Relaxed surfaces of La6HfO12 (R-3)

Miller indices refer to the conventional cell with roughly a = 10.4 Å, c = 9.9 Å. A slab's termination, or an adsorbate's site, needn't be the most stable one. Unless it was free, the lattice is the bulk crystal's, which may come from another functional.

A (21-31) slab (3 Hf, 18 La and 36 O atoms, net moment 5.9 μB), relaxed in RPBE:
57
Lattice="6.9464 0 0 3.189 14.197 0 0 0 24.4891" pbc="T T F"
O 6.8 8.197 8.044
O 3.37 10.134 8.117
O 6.761 12.411 8.165
O 3.303 6.277 8.357
O 0.434 0.185 8.589
O 3.106 1.792 8.62
La 7.934 10.181 8.648
La 4.905 0.169 8.883
La 4.423 12.049 9.001
La 4.182 4.148 9.062
La 4.552 8.206 9.076
La 8.074 6.423 9.193
Hf 1.143 2.028 9.297
O 6.003 2.463 9.419
O 1.736 4.027 9.417
O 5.811 6.03 9.692
O 8.882 12.101 9.746
O 5.761 10.17 9.946
O 8.794 8.579 10.194
O 4.525 0.158 11.161
O 1.274 1.799 11.239
O 4.29 4.179 11.364
O 4.422 12.37 11.373
O 4.188 7.884 11.634
O 1.403 6.21 11.671
La 5.599 2.171 12.004
La 5.828 6.13 12.196
Hf 2.126 8.158 12.245
La 9.067 12.407 12.162
La 2.132 3.91 12.327
La 5.37 10.187 12.293
La 5.599 14.146 12.485
O 2.849 10.107 12.818
O 7.01 8.432 12.855
O 6.777 3.947 13.116
O 6.909 12.138 13.125
O 6.736 0.321 13.251
O 3.484 1.961 13.328
O 2.405 7.738 14.295
O 5.438 6.147 14.543
O 2.316 4.216 14.743
O 5.387 10.287 14.797
O 9.463 12.289 15.072
O 5.196 13.853 15.07
Hf 6.867 0.092 15.192
La 3.124 9.894 15.296
La 6.646 8.111 15.413
La 7.017 12.169 15.427
La 6.775 4.268 15.488
La 3.104 1.951 15.606
La 3.264 6.136 15.841
O 4.903 0.328 15.869
O 0.629 1.934 15.9
O 7.895 10.039 16.132
O 4.437 3.906 16.324
O 7.828 6.182 16.372
O 4.398 8.12 16.445

A (21-31) slab with O added as an adsorbate (3 Hf, 18 La and 37 O atoms, net moment 1.7 μB), relaxed in RPBE with the first 37 atoms held:
58
Lattice="6.9464 0 0 3.189 14.197 0 0 0 24.4891" pbc="T T F"
O 6.8 8.197 6.794
O 3.37 10.134 6.867
O 6.761 12.411 6.915
O 3.303 6.277 7.107
O 0.434 0.185 7.339
O 3.106 1.792 7.37
La 7.934 10.181 7.398
La 4.905 0.169 7.633
La 4.182 4.148 7.812
La 4.552 8.206 7.826
La 4.423 12.049 7.751
La 8.074 6.423 7.943
Hf 1.143 2.028 8.047
O 6.003 2.463 8.169
O 1.736 4.027 8.167
O 5.811 6.03 8.442
O 8.882 12.101 8.496
O 5.761 10.17 8.696
O 8.794 8.579 8.944
O 4.525 0.158 9.911
O 1.274 1.799 9.989
O 4.29 4.179 10.114
O 4.422 12.37 10.123
O 1.403 6.21 10.421
O 4.188 7.884 10.384
La 5.599 2.171 10.754
La 5.828 6.13 10.946
La 9.067 12.407 10.912
Hf 2.126 8.158 10.995
La 5.37 10.187 11.043
La 2.132 3.91 11.077
La 5.599 14.146 11.235
O 7.01 8.432 11.605
O 2.849 10.107 11.568
O 6.777 3.947 11.866
O 6.909 12.138 11.875
O 3.484 1.961 12.078
O 6.696 0.349 11.993
O 2.374 7.719 13.12
O 5.52 6.155 13.408
O 5.443 10.317 13.462
O 9.429 12.302 13.718
O 2.794 4.198 13.778
Hf 6.771 0.081 13.923
O 5.113 13.846 13.862
La 3.149 9.996 14.03
La 6.63 8.384 14.09
La 6.523 4.12 14.2
La 7.014 12.112 14.175
La 2.987 1.711 14.375
O 0.505 2.005 14.55
O 4.854 0.326 14.68
O 3.969 3.962 14.699
La 3.493 6.454 14.653
O 7.934 10.073 14.947
O 4.502 8.308 15.235
O 7.805 5.93 15.501
O 7.047 5.363 16.458

A (21-31) slab with O added as an adsorbate (3 Hf, 18 La and 37 O atoms, net moment 3.8 μB), relaxed in RPBE with the first 37 atoms held:
58
Lattice="6.9464 0 0 3.189 14.197 0 0 0 24.4891" pbc="T T F"
O 6.8 8.197 6.794
O 3.37 10.134 6.867
O 6.761 12.411 6.915
O 3.303 6.277 7.107
O 0.434 0.185 7.339
O 3.106 1.792 7.37
La 7.934 10.181 7.398
La 4.905 0.169 7.633
La 4.182 4.148 7.812
La 4.552 8.206 7.826
La 4.423 12.049 7.751
La 8.074 6.423 7.943
Hf 1.143 2.028 8.047
O 6.003 2.463 8.169
O 1.736 4.027 8.167
O 5.811 6.03 8.442
O 8.882 12.101 8.496
O 5.761 10.17 8.696
O 8.794 8.579 8.944
O 4.525 0.158 9.911
O 1.274 1.799 9.989
O 4.29 4.179 10.114
O 4.422 12.37 10.123
O 1.403 6.21 10.421
O 4.188 7.884 10.384
La 5.599 2.171 10.754
La 5.828 6.13 10.946
La 9.067 12.407 10.912
Hf 2.126 8.158 10.995
La 5.37 10.187 11.043
La 2.132 3.91 11.077
La 5.599 14.146 11.235
O 7.01 8.432 11.605
O 2.849 10.107 11.568
O 6.777 3.947 11.866
O 6.909 12.138 11.875
O 3.484 1.961 12.078
O 6.769 0.363 12.014
O 2.413 7.794 13.131
O 2.291 4.219 13.418
O 5.486 6.255 13.367
O 9.518 12.305 13.696
O 5.245 13.814 13.793
Hf 6.959 0.142 13.946
La 2.943 10.051 13.971
La 7.078 7.84 14.103
La 6.813 4.167 14.269
La 7.143 12.437 14.274
La 3.198 2.074 14.354
La 3.354 5.831 14.544
O 4.989 0.307 14.662
O 0.719 1.933 14.665
O 7.819 10.098 14.658
O 4.556 3.887 15.089
O 7.982 6.075 15.2
O 4.808 8.682 15.432
O 4.898 10.935 15.781
O 5.111 9.725 16.329

A (21-31) slab with CO added as an adsorbate (1 C, 3 Hf, 18 La and 37 O atoms, net moment 3.8 μB), relaxed in RPBE with the first 37 atoms held:
59
Lattice="6.9464 0 0 3.189 14.197 0 0 0 24.4891" pbc="T T F"
O 6.8 8.197 6.794
O 3.37 10.134 6.867
O 6.761 12.411 6.915
O 3.303 6.277 7.107
O 0.434 0.185 7.339
O 3.106 1.792 7.37
La 7.934 10.181 7.398
La 4.905 0.169 7.633
La 4.182 4.148 7.812
La 4.552 8.206 7.826
La 4.423 12.049 7.751
La 8.074 6.423 7.943
Hf 1.143 2.028 8.047
O 6.003 2.463 8.169
O 1.736 4.027 8.167
O 5.811 6.03 8.442
O 8.882 12.101 8.496
O 5.761 10.17 8.696
O 8.794 8.579 8.944
O 4.525 0.158 9.911
O 1.274 1.799 9.989
O 4.29 4.179 10.114
O 4.422 12.37 10.123
O 1.403 6.21 10.421
O 4.188 7.884 10.384
La 5.599 2.171 10.754
La 5.828 6.13 10.946
La 9.067 12.407 10.912
Hf 2.126 8.158 10.995
La 5.37 10.187 11.043
La 2.132 3.91 11.077
La 5.599 14.146 11.235
O 7.01 8.432 11.605
O 2.849 10.107 11.568
O 6.777 3.947 11.866
O 6.909 12.138 11.875
O 3.484 1.961 12.078
O 6.705 0.23 12.054
O 2.444 7.717 13.055
O 5.613 6.137 13.327
O 2.208 4.263 13.538
O 5.514 10.307 13.621
O 5.196 13.808 13.78
Hf 6.836 0.024 14.002
La 6.61 8.144 14.018
La 3.273 9.77 14.083
O 9.404 12.166 14.114
La 6.83 4.127 14.224
La 6.924 12.34 14.151
La 3.151 2.046 14.352
O 4.851 0.316 14.543
La 3.556 6.001 14.584
O 0.614 1.853 14.655
O 4.615 3.857 14.972
O 4.533 8.112 15.028
O 7.734 6.4 15.558
O 8.265 8.573 15.917
C 8.477 7.305 16.197
O 2.483 6.902 16.928

A (21-31) slab with CO added as an adsorbate (1 C, 3 Hf, 18 La and 37 O atoms, net moment 3.8 μB), relaxed in RPBE with the first 37 atoms held:
59
Lattice="6.9464 0 0 3.189 14.197 0 0 0 24.4891" pbc="T T F"
O 6.8 8.197 6.794
O 3.37 10.134 6.867
O 6.761 12.411 6.915
O 3.303 6.277 7.107
O 0.434 0.185 7.339
O 3.106 1.792 7.37
La 7.934 10.181 7.398
La 4.905 0.169 7.633
La 4.182 4.148 7.812
La 4.552 8.206 7.826
La 4.423 12.049 7.751
La 8.074 6.423 7.943
Hf 1.143 2.028 8.047
O 6.003 2.463 8.169
O 1.736 4.027 8.167
O 5.811 6.03 8.442
O 8.882 12.101 8.496
O 5.761 10.17 8.696
O 8.794 8.579 8.944
O 4.525 0.158 9.911
O 1.274 1.799 9.989
O 4.29 4.179 10.114
O 4.422 12.37 10.123
O 1.403 6.21 10.421
O 4.188 7.884 10.384
La 5.599 2.171 10.754
La 5.828 6.13 10.946
La 9.067 12.407 10.912
Hf 2.126 8.158 10.995
La 5.37 10.187 11.043
La 2.132 3.91 11.077
La 5.599 14.146 11.235
O 7.01 8.432 11.605
O 2.849 10.107 11.568
O 6.777 3.947 11.866
O 6.909 12.138 11.875
O 3.484 1.961 12.078
O 6.752 0.352 11.982
O 2.402 7.792 13.154
O 5.493 6.251 13.37
O 2.203 4.342 13.489
O 5.412 10.084 13.647
O 9.475 12.278 13.629
O 5.193 13.789 13.803
Hf 6.887 0.082 13.911
La 3.128 10.048 13.94
La 6.934 8.223 14.003
La 7.047 12.221 14.184
La 6.797 4.067 14.255
La 3.174 1.95 14.352
La 3.5 5.855 14.515
O 4.926 0.264 14.611
O 0.667 1.9 14.604
O 4.542 3.795 14.871
O 8.011 10.13 14.897
O 7.994 6.43 15.625
C 6.849 6.257 16.295
O 5.971 7.203 16.272
O 6.631 5.105 16.801

A (10-11) slab (2 Hf, 12 La and 24 O atoms, net moment 2 μB), relaxed in r2SCAN with the first 13 atoms held:
38
Lattice="6.8572 0 0 -1.0472 6.7767 0 0 0 28.7476" pbc="T T F"
La 3.714 0.577 12.474
O 6.155 0.077 12.563
La 4.76 4.356 13.191
O 2.507 5.087 13.312
O 0.118 3.441 13.536
O 4.645 2.115 14.262
O 2.256 0.468 14.486
La 0.003 1.199 14.607
O 5.465 5.479 15.235
La 1.049 4.979 15.324
O 1.38 2.75 16.065
La 3.578 1.614 16.321
O 2.728 5.951 16.796
O 3.191 1.624 7.922
La 1.11 2.257 8.121
O 0.775 0.033 8.566
La 2.021 6.269 8.889
O 2.266 3.981 9.124
La 4.488 2.876 9.678
O 4.797 0.44 10.129
O 0.155 2.12 10.205
Hf 5.764 6.767 10.595
O 5.552 4.726 10.739
O 0.967 6.377 10.992
O 3.389 2.789 11.573
La 1.214 3.915 11.595
O 6.055 0.831 17.019
Hf 4.803 5.557 17.224
O 4.647 3.423 17.567
O -0.026 5.134 17.659
La 0.286 2.686 18.104
O 2.511 1.572 18.572
La 1.694 6.051 18.968
O 3.986 5.501 19.189
La 3.676 3.267 19.691
O 1.562 3.911 19.801
O 5.934 1.789 20.549
O 4.933 1.362 21.199

A (21-31) slab (4 Hf, 24 La and 48 O atoms, net moment 7.9 μB), relaxed in r2SCAN:
76
Lattice="6.8572 0 0 3.1416 14.0183 0 0 0 27.5897" pbc="T T F"
O 6.657 8.059 8.026
O 3.259 10.074 8.116
O 6.705 12.267 8.107
O 3.218 6.189 8.321
O 0.447 0.189 8.562
O 3.088 1.789 8.606
La 7.791 10.037 8.676
La 4.868 0.205 8.852
La 4.145 4.04 9.011
La 4.328 11.951 8.997
La 4.345 8.176 9.145
La 7.99 6.286 9.202
Hf 1.145 1.997 9.281
O 5.954 2.434 9.356
O 1.738 3.969 9.496
O 5.714 6.016 9.49
O 8.661 11.95 9.707
O 5.652 10.074 9.856
O 1.905 8.421 10.097
O 4.497 0.135 11.116
O 1.23 1.743 11.195
O 4.298 4.169 11.267
O 4.298 12.256 11.305
O 1.384 6.136 11.608
O 4.139 7.772 11.58
La 5.581 2.104 11.99
La 5.767 6.031 12.09
La 2.131 3.859 12.224
Hf 2.116 8.092 12.199
La 5.278 10.113 12.214
La 8.938 12.287 12.261
La 5.453 13.989 12.499
O 6.934 8.359 12.669
O 2.801 9.99 12.708
O 6.705 3.883 12.986
O 6.734 11.978 12.965
O 3.492 1.968 13.196
O 6.617 0.356 13.36
O 2.335 7.701 14.229
O 5.46 6.089 14.393
O 2.246 4.173 14.604
O 5.359 10.097 14.624
O 9.292 12.085 14.882
O 5.159 13.716 14.921
La 6.641 8.086 15.091
La 3.155 9.787 15.328
La 6.82 4.198 15.365
La 6.815 11.962 15.376
Hf 9.977 13.983 15.391
La 3.184 2.025 15.5
La 3.37 5.953 15.6
O 4.812 0.284 16.01
O 0.71 1.921 15.982
O 4.653 3.888 16.323
O 7.795 9.819 16.284
O 7.721 6.314 16.395
O 4.455 7.922 16.474
O 3.331 13.654 17.493
O 6.441 12.001 17.734
O 3.432 10.125 17.883
O 3.237 2.041 18.1
O 7.214 4.087 18.094
O 2.997 5.622 18.234
Hf 7.807 6.06 18.309
La 0.962 1.771 18.388
La 7.748 13.899 18.445
La 4.806 4.017 18.579
La 7.766 10.124 18.592
La 4.084 7.851 18.738
La 4.302 12.038 18.914
O 5.864 6.267 18.984
O 8.505 7.868 19.027
O 5.734 1.868 19.268
O 5.388 9.808 19.483
O 8.834 12.001 19.474
O 5.436 14.016 19.563

A (0001) slab (4 Hf, 24 La and 48 O atoms, net moment 7.8 μB), relaxed in r2SCAN:
76
Lattice="10.4117 0 0 5.2059 9.0168 0 0 0 27.6388" pbc="T T F"
O 1.851 0.214 7.976
O 9.3 1.496 7.976
O 4.466 7.306 7.976
O 11.714 4.309 8.234
O 8.287 5.734 8.234
O 11.234 7.99 8.234
La 9.541 3.838 8.799
La 12.729 6.344 8.799
La 8.965 7.851 8.799
Hf 0 0 8.936
La 6.828 1.053 9.084
La 2.704 2.577 9.084
La 6.086 5.387 9.084
O 4.463 1.055 9.406
O 7.267 3.337 9.406
O 3.888 4.624 9.406
O 10.818 1.77 9.903
O 6.535 7.78 9.903
O 13.882 8.484 9.903
O 9.764 4.297 11.105
O 12.22 6.307 11.105
O 9.251 7.429 11.105
O 6.616 1.239 11.373
O 2.971 2.668 11.373
O 6.031 5.11 11.373
La 4.39 0.688 12.037
La 7.621 3.457 12.037
La 3.607 4.871 12.037
Hf 10.412 6.011 12.206
La 11.187 2.368 12.365
La 6.869 7.161 12.365
La 13.179 8.504 12.365
O 2.166 0.375 12.859
O 9.004 1.688 12.859
O 4.447 6.954 12.859
O 11.605 4.637 13.262
O 8.625 5.665 13.262
O 11.005 7.731 13.262
O 4.612 1.286 14.377
O 6.992 3.352 14.377
O 4.013 4.38 14.377
O 11.17 2.063 14.78
O 6.613 7.328 14.78
O 13.452 8.642 14.78
La 2.438 0.512 15.274
La 8.749 1.855 15.274
La 4.43 6.649 15.274
Hf 5.206 3.006 15.433
La 12.011 4.146 15.602
La 7.997 5.559 15.602
La 11.228 8.329 15.602
O 9.587 3.907 16.266
O 12.646 6.349 16.266
O 9.002 7.778 16.266
O 6.366 1.588 16.533
O 3.398 2.71 16.533
O 5.854 4.719 16.533
O 1.736 0.533 17.736
O 9.082 1.237 17.736
O 4.8 7.247 17.736
O 11.73 4.392 18.233
O 8.351 5.679 18.233
O 11.155 7.962 18.233
La 9.532 3.63 18.555
La 12.914 6.44 18.555
La 8.79 7.964 18.555
Hf 0 0 18.703
La 6.653 1.165 18.84
La 2.889 2.673 18.84
La 6.076 5.179 18.84
O 4.383 1.027 19.405
O 7.331 3.283 19.405
O 3.903 4.708 19.405
O 11.152 1.711 19.663
O 6.317 7.521 19.663
O 13.766 8.802 19.663
